Relaxed structures from a DFT study of the asymmetric 22.6° grain boundary (13 -11 3)/(7 13 -9) (Σ13) in fluorite CoSi2

They can include metastable forms and reference structures, such as a clean host or a free molecule. Learned potentials proposed many of the starting structures, and made any amorphous part.

A form of the boundary (105 Co and 210 Si atoms), relaxed in r2SCAN:
315
Lattice="9.9445 0 0.0107 -2.131 12.2826 -0.0057 1.5507 -5.0306 32.4411" pbc="T T T"
Si 8.893 3.841 0.031
Co -1.065 6.141 0
Si 6.748 11.52 0.24
Co 6.729 9.218 0.348
Si 6.741 6.918 0.387
Si 6.753 2.307 0.498
Co 6.749 0.014 0.628
Si 4.594 9.993 0.748
Co 4.64 3.101 0.869
Si 4.622 5.403 0.853
Si 4.614 0.799 0.991
Co 2.494 6.194 1.221
Si 2.487 8.497 1.216
Si 2.509 3.888 1.266
Si 0.354 11.575 1.458
Si 0.362 6.979 1.605
Co 0.344 9.282 1.577
Si 0.386 2.361 1.728
Co 0.354 0.065 1.85
Si 8.145 10.039 1.966
Co 8.175 3.133 2.086
Si 8.164 5.451 2.06
Si 8.156 0.823 2.248
Si 6.02 8.524 2.417
Si 6.04 3.92 2.507
Co 6.037 6.226 2.478
Si 3.913 11.608 2.71
Si 3.897 7.003 2.856
Co 3.903 9.311 2.872
Si 3.947 2.405 2.954
Co 3.904 0.107 3.081
Si 1.755 10.083 3.202
Co 1.84 3.184 3.343
Si 1.794 5.505 3.295
Si 1.776 0.871 3.458
Si -0.285 4.021 3.574
Si -0.38 8.604 3.645
Co -0.357 6.312 3.676
Si 7.454 11.625 3.892
Si 7.452 2.43 4.131
Si 7.435 7.044 4.107
Co 7.4 9.348 4.075
Co 7.456 0.1 4.388
Si 5.322 5.53 4.519
Si 5.281 10.087 4.531
Co 5.328 3.22 4.613
Si 5.328 0.919 4.686
Co 3.185 6.32 4.941
Si 3.195 8.613 4.927
Si 3.206 3.994 5.025
Si 3.172 -0.575 5.137
Si 1.038 7.092 5.334
Co 1.042 9.398 5.302
Si 1.141 2.494 5.37
Co 0.996 0.154 5.591
Co 8.974 3.388 5.568
Si 8.865 5.675 5.731
Si -1.126 10.109 5.7
Si 8.896 1.055 5.788
Si 6.811 4.024 6.115
Si 6.691 8.62 6.124
Co 6.714 6.329 6.228
Si 6.796 -0.635 6.473
Si 4.553 7.015 6.581
Co 4.635 0.239 6.74
Si 4.683 2.497 6.695
Si 2.446 10.236 6.812
Si 2.449 5.638 6.945
Co 4.527 9.293 6.905
Si 2.468 1.046 7.052
Si 0.43 4.182 7.117
Co 2.492 3.333 7.21
Si 0.286 8.672 7.321
Si 8.428 2.667 7.493
Co 0.344 6.385 7.475
Si 10.064 -0.69 7.574
Si 8.209 7.038 7.915
Co 8.001 9.328 7.879
Si 5.898 5.463 8.045
Co 6.431 3.236 8.326
Co 7.943 -1.146 8.514
Si 7.192 0.945 8.512
Si 3.719 -0.402 8.63
Si 3.555 8.187 8.598
Co 3.733 5.799 8.792
Si 0.904 2.384 8.914
Si 4.215 3.426 8.908
Co 1.572 0.23 9.039
Si 6.076 9 8.982
Si -0.129 10.243 9.17
Co 5.132 1.252 9.294
Si 7.863 4.633 9.544
Si 1.465 6.037 9.463
Si 5.888 -0.856 9.699
Co 8.615 2.52 9.657
Si 9.322 0.311 9.849
Co 2.276 3.877 9.878
Co -0.737 6.254 10.067
Si 2.997 1.625 10.227
Co 5.711 4.882 10.2
Si 5.122 7.075 10.182
Si 8.457 8.411 10.187
Si 6.453 2.677 10.603
Co 2.932 7.424 10.641
Si 2.233 9.577 10.647
Si 0.122 4.033 10.718
Si 7.941 -1.608 10.942
Si 3.615 5.182 11.154
Co 6.452 8.494 11.212
Si 1.507 -0.383 11.271
Co 0.084 9.695 11.343
Si 7.212 6.33 11.364
Si 0.757 7.505 11.52
Si 5.069 0.78 11.591
Co 5.796 -1.384 11.841
Si 8.613 1.968 11.888
Co 9.329 -0.203 12.078
Si 2.222 3.21 12.122
Si 4.325 8.728 12.055
Si 7.913 9.904 12.306
Co 2.926 1.025 12.395
Si 5.76 4.354 12.474
Si 3.616 -1.174 12.616
Si -0.623 5.596 12.628
Co 6.475 2.175 12.754
Co 0.087 3.435 12.929
Si 7.211 0.013 12.983
Si 2.917 6.798 12.997
Si 0.789 1.231 13.243
Co 3.627 4.612 13.302
Si 6.48 7.94 13.425
Co 7.225 5.759 13.548
Si 4.333 2.421 13.568
Si 0.079 9.149 13.623
Co 0.782 6.963 13.772
Si 7.917 3.584 13.855
Si 5.776 -1.954 14.054
Si 1.499 4.796 14.132
Co 4.338 8.132 14.23
Si 9.32 -0.763 14.326
Si 5.085 5.972 14.443
Co 7.91 9.34 14.522
Si 2.909 0.44 14.626
Si 8.626 7.162 14.734
Co 3.614 -1.751 14.819
Si 6.471 1.613 14.976
Si 2.185 8.348 15.015
Co 7.201 -0.557 15.201
Si 0.079 2.833 15.193
Si 5.771 9.542 15.384
Co 0.774 0.652 15.472
Si 3.629 4.014 15.531
Si 1.495 -1.528 15.686
Co 4.322 1.838 15.782
Si 7.206 5.199 15.806
Si 5.039 -0.345 15.984
Co 7.907 3.017 16.085
Si 0.789 6.405 16.063
Si 8.61 0.839 16.375
Co 1.492 4.226 16.353
Si 4.36 7.588 16.454
Si 2.193 2.044 16.632
Co 5.077 5.405 16.656
Si 7.904 8.772 16.752
Si 5.77 3.23 16.907
Co 8.625 6.591 16.966
Si 3.628 -2.298 17.054
Si 9.32 4.41 17.245
Co 2.198 7.8 17.237
Si 7.214 -1.105 17.423
Si 2.928 5.63 17.462
Co 5.785 8.994 17.619
Si 0.773 0.081 17.704
Si 6.49 6.803 17.812
Co 1.49 -2.097 17.916
Si 4.314 1.271 17.995
Si 0.079 8.006 18.112
Co 5.061 -0.889 18.208
Si 7.9 2.447 18.306
Si 3.624 9.197 18.384
Si 1.482 3.66 18.583
Co 8.617 0.28 18.666
Si 9.32 -1.905 18.815
Co 2.174 1.484 18.89
Si 5.066 4.822 18.87
Si 2.919 -0.697 19.013
Co 5.772 2.631 19.136
Si 8.611 6.012 19.195
Si 6.482 0.446 19.441
Co 9.312 3.808 19.509
Si 2.189 7.23 19.455
Co 2.924 5.068 19.684
Si 10.022 1.647 19.81
Si 5.783 8.417 19.822
Si 3.639 2.889 19.964
Co 6.473 6.218 20.043
Si 1.486 -2.661 20.132
Si 7.177 4.034 20.316
Si 5.074 -1.485 20.383
Co 0.07 7.446 20.36
Si 0.786 5.275 20.55
Co 3.603 8.627 20.597
Si 4.33 6.464 20.847
Si 8.642 -0.262 20.918
Co 9.315 -2.452 21.095
Si 2.187 0.913 21.074
Co 2.947 -1.251 21.226
Si 7.892 7.626 21.167
Si 5.784 2.061 21.284
Si 1.458 8.851 21.496
Si 9.277 3.21 21.72
Si 7.167 -2.334 21.791
Co 6.467 -0.18 21.797
Si 2.946 4.566 21.835
Co 3.689 2.361 22.238
Si 6.402 5.618 22.211
Si 0.942 -1.168 22.251
Si 4.277 0.168 22.256
Co 10.136 0.989 22.371
Co 7.123 3.366 22.56
Si 0.077 6.932 22.589
Si 3.511 8.099 22.739
Co 0.784 4.723 22.781
Si 1.536 2.61 22.894
Si 7.934 1.206 22.975
Co 4.267 5.992 23.144
Si 9.528 -3 23.268
Co 7.827 7.014 23.399
Si 3.323 -1.757 23.456
Si 5.184 3.817 23.53
Si 8.495 4.859 23.524
Co 5.666 1.444 23.646
Si 5.844 -0.944 23.84
Si 5.68 7.646 23.808
Si 2.207 6.298 23.926
Co 1.456 8.389 23.924
Co 2.968 4.007 24.112
Si 3.501 1.78 24.393
Si 1.19 0.205 24.523
Co 1.398 -2.085 24.559
Si 0.971 4.576 24.945
Si -0.665 7.933 24.864
Co 9.055 0.858 24.963
Si 9.113 -1.429 25.117
Co 6.907 3.91 25.228
Si 8.969 3.061 25.321
Si 6.931 6.197 25.386
Co 4.872 -2.05 25.533
Si 6.95 1.605 25.493
Si 6.953 -2.993 25.626
Si 4.716 4.746 25.743
Co 4.764 7.005 25.698
Si 4.846 0.228 25.857
Si 2.603 7.878 25.965
Co 2.685 0.914 26.21
Si 2.708 -1.377 26.314
Si 2.588 3.219 26.323
Si 10.525 -2.866 26.738
Si 0.535 1.568 26.707
Si 0.503 6.188 26.65
Co 8.404 7.09 26.847
Co 0.425 3.855 26.87
Co 8.357 -2.155 27.136
Si 8.361 0.151 27.104
Si 8.258 4.749 27.068
Si 6.227 7.818 27.301
Si 6.193 3.249 27.413
Si 6.204 -1.37 27.511
Co 6.214 0.923 27.497
Co 4.071 4.023 27.825
Si 4.071 6.324 27.752
Si 4.118 -2.844 27.907
Si 4.077 1.713 27.919
Co 1.943 7.143 28.05
Si 1.964 0.199 28.331
Si 1.947 4.813 28.307
Co 1.999 -2.105 28.363
Si 1.945 -4.381 28.546
Si 9.779 -1.361 28.793
Co 9.756 0.931 28.762
Si 9.685 3.222 28.864
Si 7.624 6.372 28.98
Si 7.605 1.738 29.143
Co 7.559 4.059 29.095
Si 7.644 -2.84 29.236
Co 5.495 7.136 29.357
Si 5.453 4.838 29.484
Co 5.496 -2.068 29.566
Si 5.502 0.241 29.582
Si 5.486 -4.365 29.728
Si 3.359 3.323 29.931
Si 3.379 -1.28 30.021
Co 3.362 1.017 29.96
Si 1.243 6.42 30.19
Si 1.235 1.792 30.378
Co 1.224 4.111 30.352
Si 1.254 -2.796 30.472
Co 9.045 7.178 30.588
Si 9.014 4.882 30.71
Si 9.037 0.264 30.833
Co 9.056 -2.039 30.861
Si 9.045 -4.332 30.98
Si 6.912 -1.254 31.222
Co 6.906 1.05 31.217
Si 6.89 3.355 31.172
Si 4.785 6.444 31.447
Si 4.777 1.84 31.585
Co 4.759 4.142 31.569
Si 4.805 -2.75 31.69
Co 2.65 7.229 31.811
Si 2.646 4.936 31.94
Co 2.67 -1.975 32.09
Si 2.658 0.326 32.051
Si 2.651 -4.277 32.198
Si 0.506 3.403 32.407

A form of the boundary (98 Co and 196 Si atoms), relaxed in r2SCAN:
294
Lattice="9.9445 0 0.002 -2.131 12.2826 0.0002 2.7548 2.6163 30.2702" pbc="T T T"
Si 3.908 3.81 0.079
Co 3.91 1.515 0.231
Si 1.772 11.502 0.288
Co 1.769 4.609 0.418
Si 1.763 6.935 0.36
Si 1.752 2.288 0.537
Si -0.325 10.016 0.709
Si -0.359 5.402 0.818
Co -0.357 7.713 0.783
Si 9.588 0.81 0.984
Co 7.499 10.794 1.134
Si 7.464 8.498 1.162
Si 7.468 3.875 1.286
Co 7.42 1.576 1.38
Si 5.326 11.563 1.406
Si 5.32 6.958 1.624
Co 5.349 4.624 1.706
Si 5.303 2.327 1.843
Si 3.242 5.503 1.907
Si 3.203 10.09 1.89
Co 3.179 7.798 1.985
Si 3.228 0.811 2.299
Si 1.032 8.519 2.411
Co 1.047 10.815 2.416
Si 1.039 3.902 2.453
Co 1.071 1.569 2.669
Si 8.84 6.989 2.779
Si -1.069 11.56 2.831
Si 8.882 2.412 2.931
Co 8.848 4.708 2.909
Co 6.729 7.804 3.221
Si 6.783 10.108 3.181
Si 6.731 5.497 3.338
Si 6.704 0.928 3.461
Co 4.651 10.898 3.494
Si 4.589 8.575 3.615
Si 4.651 3.964 3.739
Co 2.546 4.858 3.895
Si 2.443 7.136 4.016
Si 2.473 2.524 4.127
Si 2.504 11.506 4.054
Co 4.504 1.56 4.173
Si 0.372 5.483 4.425
Co 0.248 7.751 4.489
Si 0.373 10.049 4.496
Si 0.428 0.876 4.778
Si 8.129 8.588 4.762
Si 6.097 11.843 4.938
Co 8.198 1.844 4.992
Si 8.189 4.088 5.012
Si 6.012 7.214 5.303
Co 8.153 10.796 5.263
Si 6.082 2.638 5.359
Si 3.937 5.687 5.443
Co 6.016 4.915 5.523
Si 4.22 10.157 5.599
Si 1.944 4.132 5.805
Co 3.817 7.894 5.805
Si 1.397 12.646 6.037
Co 2.008 10.384 6.2
Si 1.69 8.152 6.322
Si -0.49 6.987 6.406
Co -0.095 4.697 6.631
Si 6.89 9.219 6.731
Si 7.222 1.052 6.825
Si 0.602 2.419 6.781
Co -0.738 12.662 6.871
Co 5.743 11.112 6.988
Co 5.025 1.638 7.143
Si -0.118 10.563 7.117
Si 4.308 3.8 7.197
Si 7.626 4.913 7.305
Si 3.461 11.653 7.525
Co 8.527 2.715 7.604
Si 1.341 6.099 7.876
Si 4.941 7.422 7.882
Co 2.084 3.973 7.954
Si 7.154 12.789 7.978
Si 2.812 1.757 8.101
Co 5.633 5.254 8.222
Si 8.548 8.499 8.37
Si 6.39 3.028 8.496
Co 9.111 6.301 8.497
Co 2.757 7.664 8.493
Si 2.049 9.837 8.53
Si 9.871 4.115 8.899
Co 6.367 8.874 8.942
Si 3.525 5.437 9.063
Si 5.647 11.003 9.19
Si -0.71 12.14 9.2
Si 7.022 6.635 9.38
Co -0.052 9.947 9.384
Si 4.941 1.066 9.482
Si 0.677 7.773 9.665
Co 3.489 11.172 9.754
Si 8.492 2.214 9.867
Si 4.194 8.962 9.877
Si 2.094 3.419 10.183
Co 7.113 12.365 10.187
Co 2.83 1.257 10.338
Si 7.799 10.175 10.321
Si 5.639 4.648 10.435
Si 1.36 11.352 10.593
Co 6.345 2.456 10.67
Si 9.172 5.806 10.769
Co 9.9 3.632 11.05
Si 2.799 7.043 10.953
Si 4.919 12.579 10.968
Si 10.667 1.478 11.265
Co 3.503 4.875 11.262
Si 6.351 8.234 11.29
Si 4.222 2.677 11.525
Co 7.046 6.06 11.586
Si -0.037 9.395 11.662
Si 7.752 3.864 11.85
Co 0.686 7.219 11.852
Si 3.501 10.593 11.983
Co 4.215 8.405 12.112
Si 1.387 5.046 12.157
Si 7.071 11.761 12.368
Si 4.927 6.24 12.454
Co 7.776 9.568 12.51
Si 0.68 12.974 12.59
Si 8.499 7.41 12.764
Co 1.371 10.785 12.815
Si 6.353 1.885 12.916
Si 2.099 8.61 13.037
Co 4.924 11.969 13.162
Si 9.912 3.065 13.261
Si 5.632 9.782 13.344
Si 3.518 4.288 13.507
Co 8.5 13.171 13.475
Co 4.221 2.1 13.742
Si 9.188 10.983 13.669
Si 7.067 5.463 13.827
Si 2.789 12.196 13.974
Co 7.774 3.279 14.067
Si 0.669 6.657 14.111
Si 6.351 13.38 14.299
Co 1.389 4.484 14.377
Si 4.211 7.849 14.396
Si 2.099 2.309 14.584
Co 4.941 5.681 14.688
Si 7.768 9.016 14.75
Si 5.641 3.499 14.885
Co 8.489 6.845 14.999
Si 1.375 10.223 15.052
Si 9.199 4.677 15.217
Co 2.086 8.055 15.27
Si 4.933 11.402 15.384
Si 2.807 5.884 15.519
Co 5.633 9.22 15.581
Si 8.475 12.591 15.685
Si 6.364 7.052 15.874
Co 9.185 10.416 15.892
Si 4.224 1.52 15.97
Si 9.905 8.244 16.158
Co 2.8 11.621 16.202
Si 7.786 2.705 16.296
Si 3.508 9.438 16.443
Co 6.354 12.8 16.528
Si 1.386 3.917 16.6
Co 2.074 1.73 16.795
Si 7.056 10.612 16.762
Si 4.942 5.119 16.925
Si 0.662 11.835 17.008
Co 5.65 2.931 17.107
Si 8.476 6.29 17.232
Si 4.221 13.015 17.354
Co 9.204 4.116 17.454
Si 2.075 7.49 17.505
Si 9.894 1.926 17.679
Co 2.798 5.332 17.759
Si 5.647 8.661 17.816
Si 3.503 3.14 17.901
Si 9.187 9.854 18.112
Co 6.36 6.496 18.157
Si 7.073 4.308 18.286
Co 9.888 7.682 18.417
Si 2.822 11.036 18.42
Si 10.612 5.505 18.608
Co 3.528 8.84 18.684
Si 6.352 12.223 18.745
Si 4.223 6.667 18.979
Co 7.071 10.025 19.007
Si -0.093 13.422 19.005
Co 0.674 11.269 19.22
Si 5.656 2.321 19.301
Si 7.775 7.858 19.317
Si 1.402 9.094 19.5
Co 4.229 12.445 19.6
Si 9.215 3.549 19.677
Si 4.935 10.253 19.834
Si 2.775 4.725 19.949
Co 7.744 13.644 19.932
Co 3.462 2.535 20.083
Si 8.48 11.481 20.086
Si 6.381 5.938 20.392
Si 2.082 12.686 20.402
Co 7.085 3.728 20.515
Si 9.897 7.128 20.604
Si 5.633 13.835 20.788
Co 10.626 4.953 20.886
Si 3.552 8.265 20.89
Si 11.284 2.76 21.07
Si 4.927 3.898 21.079
Si 7.05 9.464 21.207
Co 4.208 6.027 21.328
Si 0.704 10.786 21.37
Si 8.525 5.063 21.739
Co 7.818 7.236 21.777
Co 1.464 8.599 21.772
Si 4.184 11.872 21.774
Si 2.026 6.402 21.9
Co 4.942 9.646 22.047
Si 7.762 13.144 22.169
Si 3.42 2.112 22.292
Co 8.49 10.927 22.315
Si 5.633 7.478 22.388
Si 9.233 8.802 22.393
Si 7.113 3.247 22.745
Co 2.047 12.185 22.666
Si 2.949 9.987 22.964
Si 6.266 11.101 23.073
Co 5.549 13.262 23.126
Si 10.693 4.338 23.152
Co 4.831 3.789 23.282
Co 11.312 2.239 23.398
Si 3.352 13.848 23.445
Si 3.685 5.681 23.538
Si 9.972 12.481 23.489
Co 10.669 10.203 23.638
Si 8.884 6.748 23.948
Si 11.065 7.914 23.864
Co 8.567 4.516 24.07
Si 9.177 2.255 24.232
Co 6.757 7.006 24.465
Si 8.63 10.769 24.464
Si 6.355 4.744 24.671
Co 4.558 9.985 24.746
Si 6.637 9.214 24.827
Si 4.492 12.262 24.91
Co 2.421 4.104 25.006
Si 4.562 7.687 24.967
Si 4.477 3.057 25.332
Si 2.385 10.813 25.257
Co 2.376 13.057 25.278
Si 2.445 6.313 25.508
Si 10.146 14.024 25.492
Si 10.201 4.852 25.773
Co 10.327 7.15 25.781
Si 10.202 9.418 25.844
Si 8.101 12.377 26.143
Co 6.07 13.341 26.096
Si 8.07 3.395 26.216
Si 8.131 7.764 26.254
Co 8.028 10.043 26.374
Si 5.923 10.936 26.531
Si 5.985 6.326 26.654
Co 5.923 4.002 26.775
Si 3.87 13.972 26.808
Si 3.843 9.404 26.932
Co 3.845 7.097 27.048
Si 3.791 4.793 27.089
Si 1.693 12.488 27.338
Si 11.643 3.34 27.439
Co 1.727 10.192 27.36
Si 1.734 7.912 27.49
Co 9.504 13.331 27.601
Si 9.535 10.998 27.816
Co 9.527 4.085 27.854
Si 9.543 6.381 27.858
Si 7.346 14.089 27.971
Co 7.396 7.102 28.285
Si 7.371 4.81 28.379
Si 7.332 9.397 28.363
Si 5.272 12.574 28.426
Si 5.254 7.942 28.645
Co 5.226 10.277 28.563
Si 5.248 3.337 28.864
Co 3.154 13.324 28.889
Si 3.106 11.026 28.983
Co 3.075 4.107 29.136
Si 3.111 6.403 29.107
Si 0.987 14.09 29.286
Co 10.931 7.187 29.487
Si 10.934 9.498 29.451
Si 10.9 4.885 29.561
Si 8.822 12.612 29.732
Si 8.811 7.966 29.909
Co 8.806 10.291 29.851
Si 8.802 3.398 29.981
Co 6.664 13.385 30.038
Si 6.666 11.091 30.191

A form of the boundary (102 Co and 204 Si atoms), relaxed in r2SCAN:
306
Lattice="9.9445 0 -0.0004 -2.131 12.2826 -0.0124 -0.389 4.3689 31.4758" pbc="T T T"
Si 8.898 3.862 0.03
Co 8.879 1.548 0.129
Si 6.74 11.519 0.218
Co 6.756 4.654 0.402
Si 6.744 6.951 0.393
Si 6.775 2.36 0.513
Si 4.603 9.994 0.663
Si 4.603 5.397 0.831
Co 4.608 7.705 0.836
Si 4.615 0.804 0.987
Co 2.462 10.772 1.051
Si 2.464 8.466 1.206
Si 2.508 3.902 1.289
Co 2.5 1.583 1.413
Si 0.343 11.552 1.488
Si 0.363 2.359 1.727
Co 0.375 4.655 1.712
Si 0.349 6.968 1.678
Si 8.171 10.023 1.899
Si 8.181 5.451 1.999
Co 8.135 7.75 2.104
Si 8.162 0.826 2.167
Co 6.029 10.787 2.287
Si 6.018 3.977 2.475
Si 6.003 8.494 2.488
Co 6.041 1.682 2.579
Si 3.922 11.642 2.551
Si 3.909 7.042 2.907
Si 3.884 2.462 2.997
Co 3.881 4.763 2.969
Si 1.747 10.096 3.099
Co 1.761 7.781 3.343
Si 1.739 5.456 3.393
Si 1.826 0.881 3.459
Co -0.399 10.794 3.599
Si -0.333 3.932 3.746
Co 9.624 1.573 3.779
Si -0.391 8.51 3.753
Si 7.465 11.535 3.83
Co 7.457 4.825 4.048
Si 7.526 2.456 4.119
Si 7.424 7.12 4.201
Si 5.306 10.153 4.324
Si 5.279 0.99 4.512
Si 5.301 5.511 4.581
Co 3.224 11.051 4.601
Co 5.273 7.852 4.85
Si 3.177 8.746 4.773
Si 3.188 4.031 5.037
Si 1.065 11.744 5.021
Co 3.23 1.773 5.192
Si 1.134 7.032 5.35
Si 0.964 2.442 5.42
Si 8.892 5.569 5.585
Co 1.002 4.706 5.673
Si -1.123 10.076 5.702
Si 6.869 12.854 5.717
Si 6.857 4.031 5.96
Co -0.981 7.762 6.026
Si 4.63 11.936 6.143
Co 6.532 10.539 6.3
Co 7.302 1.827 6.407
Si 4.185 6.842 6.55
Si 6.833 8.255 6.522
Si 5.158 2.23 6.626
Si 2.581 10.433 6.611
Co 4.768 4.521 6.781
Si 2.051 0.973 6.997
Co 0.489 11.089 7.13
Si 0.763 8.855 7.151
Si 9.155 3.619 7.332
Co 2.04 6.904 7.45
Co -0.107 1.489 7.497
Si 2.573 4.591 7.465
Si 4.665 10.24 7.733
Si -1.75 11.499 7.747
Co 3.468 2.433 7.908
Co 6.921 3.722 8.139
Si 6.18 5.835 8.056
Si -0.277 6.997 8.228
Si 1.929 12.522 8.29
Co 0.594 4.961 8.458
Si 7.721 1.587 8.555
Co 7.525 7.427 8.635
Co 4.063 6.07 8.728
Si 3.369 8.256 8.74
Si 1.314 2.769 8.791
Si 6.855 9.568 8.798
Si 4.788 3.869 9.134
Si 8.345 5.121 9.29
Co 1.2 8.37 9.383
Si 0.503 10.574 9.352
Si 4.05 11.794 9.648
Si 1.989 6.23 9.768
Co 4.788 9.633 9.801
Si 7.642 13.058 9.781
Si 5.518 7.468 9.955
Co -1.656 10.857 9.975
Si 3.375 1.909 10.176
Si -0.965 8.635 10.189
Si 6.915 3.132 10.424
Co 1.941 11.987 10.439
Co 5.474 13.212 10.63
Si 0.532 4.311 10.702
Si 2.612 9.799 10.652
Co 1.234 2.135 10.965
Si 4.082 5.49 11.033
Si 6.211 11.046 10.956
Si -0.22 12.227 11.221
Co 4.802 3.322 11.297
Si 7.623 6.711 11.265
Co 8.339 4.56 11.494
Si 3.356 13.428 11.574
Si 1.221 7.86 11.664
Si 9.039 2.346 11.813
Co 1.954 5.677 11.911
Si 4.783 9.064 12.02
Co 5.529 6.885 12.139
Si 2.659 3.508 12.15
Si -1.631 10.265 12.252
Si 6.226 4.714 12.446
Co -0.93 8.08 12.422
Si -0.188 5.906 12.736
Si 1.934 11.431 12.657
Co 2.64 9.241 12.844
Si 5.49 12.649 12.901
Si 3.388 7.08 13.038
Co 6.2 10.465 13.153
Si -0.907 13.834 13.201
Si 6.915 8.286 13.363
Co -0.215 11.64 13.431
Si 4.784 2.739 13.53
Si 0.491 9.457 13.655
Si 8.338 3.955 13.766
Co 3.364 12.842 13.772
Si 4.061 10.66 13.996
Co 6.903 14.055 14.035
Si 1.943 5.113 14.137
Si 7.613 11.873 14.295
Co 2.647 2.934 14.366
Si 5.508 6.33 14.407
Si 1.217 13.04 14.589
Co 6.217 4.148 14.659
Si -0.905 7.514 14.695
Si 4.784 14.255 14.893
Co -0.194 5.33 14.954
Si 2.638 8.694 15.072
Si 0.513 3.151 15.204
Co 3.374 6.523 15.256
Si 6.192 9.893 15.38
Si 4.078 4.347 15.488
Co 6.925 7.722 15.592
Si -0.207 11.075 15.672
Si 7.63 5.544 15.809
Co 0.498 8.898 15.889
Si 3.345 12.273 15.993
Si 1.231 6.726 16.1
Co 4.049 10.096 16.224
Si 6.91 13.469 16.277
Si 4.785 7.925 16.408
Co 7.617 11.289 16.526
Si 2.639 2.364 16.587
Si 8.328 9.106 16.785
Co 1.206 12.471 16.821
Si 6.206 3.579 16.891
Si 1.915 10.289 17.073
Co 4.776 13.685 17.114
Si -0.19 4.746 17.185
Si 5.481 11.506 17.343
Co 0.52 2.565 17.445
Si 3.363 5.959 17.485
Co 4.06 3.778 17.708
Si -0.915 12.664 17.714
Si 6.932 7.163 17.826
Co 7.638 4.979 18.049
Si 2.639 13.88 17.95
Si 0.508 8.333 18.117
Si 8.33 2.785 18.28
Co 1.223 6.154 18.327
Si 4.035 9.539 18.443
Si 1.933 3.97 18.579
Co 4.783 7.379 18.637
Si 7.611 10.714 18.744
Si 5.489 5.188 18.824
Si 1.197 11.906 19.034
Co 8.353 8.54 19.058
Si 9.054 6.355 19.228
Co 1.895 9.735 19.341
Si 4.764 13.111 19.33
Si 2.64 7.555 19.46
Co 5.469 10.943 19.569
Si -1.616 14.274 19.667
Si 6.202 8.759 19.817
Si 4.067 3.191 19.906
Co -0.916 12.06 19.986
Si -0.199 9.909 20.215
Co 2.621 13.297 20.183
Si 7.643 4.393 20.26
Si 3.341 11.13 20.448
Si 1.212 5.573 20.524
Co 6.189 14.485 20.515
Si 4.811 6.821 20.828
Si 6.891 12.309 20.778
Co 1.949 3.407 20.85
Co 5.482 4.632 21.041
Si 0.508 13.487 21.057
Si 8.388 7.984 21.292
Si 4.048 14.711 21.304
Co 9.079 5.762 21.505
Si 1.905 9.151 21.526
Si -0.219 3.561 21.699
Co 2.635 6.986 21.679
Si 5.434 10.39 21.712
Si 3.373 4.825 21.832
Si 6.92 6.046 22.128
Co 6.223 8.25 22.097
Si -0.922 11.499 22.19
Si 2.635 12.75 22.346
Si 0.568 7.051 22.682
Si 4.054 8.364 22.74
Si 6.109 13.85 22.689
Co -0.102 9.193 22.846
Co 3.36 10.55 22.753
Si -0.298 15.033 22.925
Co 6.829 11.659 23.022
Si 5.494 4.097 23.19
Si 7.7 9.622 23.252
Co 0.502 12.898 23.342
Si 1.243 10.784 23.424
Co 3.955 14.187 23.572
Si 9.173 5.121 23.733
Si 2.758 6.379 23.747
Co 5.383 9.715 24.03
Si 4.85 12.028 24.015
Co 7.53 15.13 23.984
Si -1.732 13.001 24.149
Co 6.934 5.53 24.35
Si 6.66 7.764 24.329
Si 5.372 15.646 24.483
Co 2.655 12.098 24.699
Si 4.842 6.186 24.869
Si 3.238 9.777 24.93
Si 2.265 14.389 24.854
Si 0.59 8.364 24.958
Co 0.121 14.792 25.073
Co 0.891 6.08 25.18
Si 2.793 4.683 25.337
Co 8.404 8.857 25.454
Si 0.566 12.589 25.52
Si 0.554 3.766 25.763
Si 8.546 6.543 25.778
Co 6.421 11.913 25.808
Si -1.469 11.05 25.895
Si 6.289 9.588 26.13
Si 6.46 14.178 26.06
Co 4.193 14.846 26.289
Si 4.236 12.589 26.443
Si 6.358 4.876 26.46
Co 2.15 8.767 26.631
Si 4.246 7.873 26.707
Co 4.2 5.569 26.879
Si 2.122 11.108 26.899
Si 2.144 15.63 26.968
Si 2.117 6.467 27.156
Si -0.001 9.499 27.28
Co -0.034 11.794 27.432
Si -0.103 14.163 27.361
Si -0.041 5.085 27.65
Si 7.814 8.11 27.727
Si 7.756 12.688 27.734
Co -2.2 15.046 27.701
Co 7.822 5.826 27.881
Si 5.597 15.738 28.021
Co 5.662 8.838 28.138
Si 5.684 11.163 28.087
Si 5.676 6.523 28.382
Co 3.542 11.856 28.511
Si 3.539 14.157 28.483
Si 3.514 9.577 28.574
Si 3.501 4.977 28.93
Co 1.382 14.937 28.901
Si 1.42 8.125 28.992
Si 1.405 12.642 29.005
Co 1.394 5.833 29.193
Si -0.739 15.793 29.313
Co -0.712 8.869 29.376
Si -0.758 11.168 29.481
Si -0.748 6.596 29.581
Si 7.074 9.651 29.802
Co 7.048 11.964 29.768
Si 7.06 14.261 29.754
Si 7.08 5.067 29.993
Co 4.924 15.036 30.068
Si 4.915 12.717 30.192
Si 4.959 8.153 30.274
Co 4.961 5.847 30.429
Si 2.808 15.815 30.493
Co 2.815 8.914 30.644
Si 2.82 11.222 30.65
Si 2.82 6.625 30.817
Si 0.648 14.259 30.967
Si 0.679 9.669 31.088
Co 0.667 11.965 31.078
Si 0.683 5.101 31.262
Si -1.475 12.757 31.45
Co -1.456 15.071 31.351
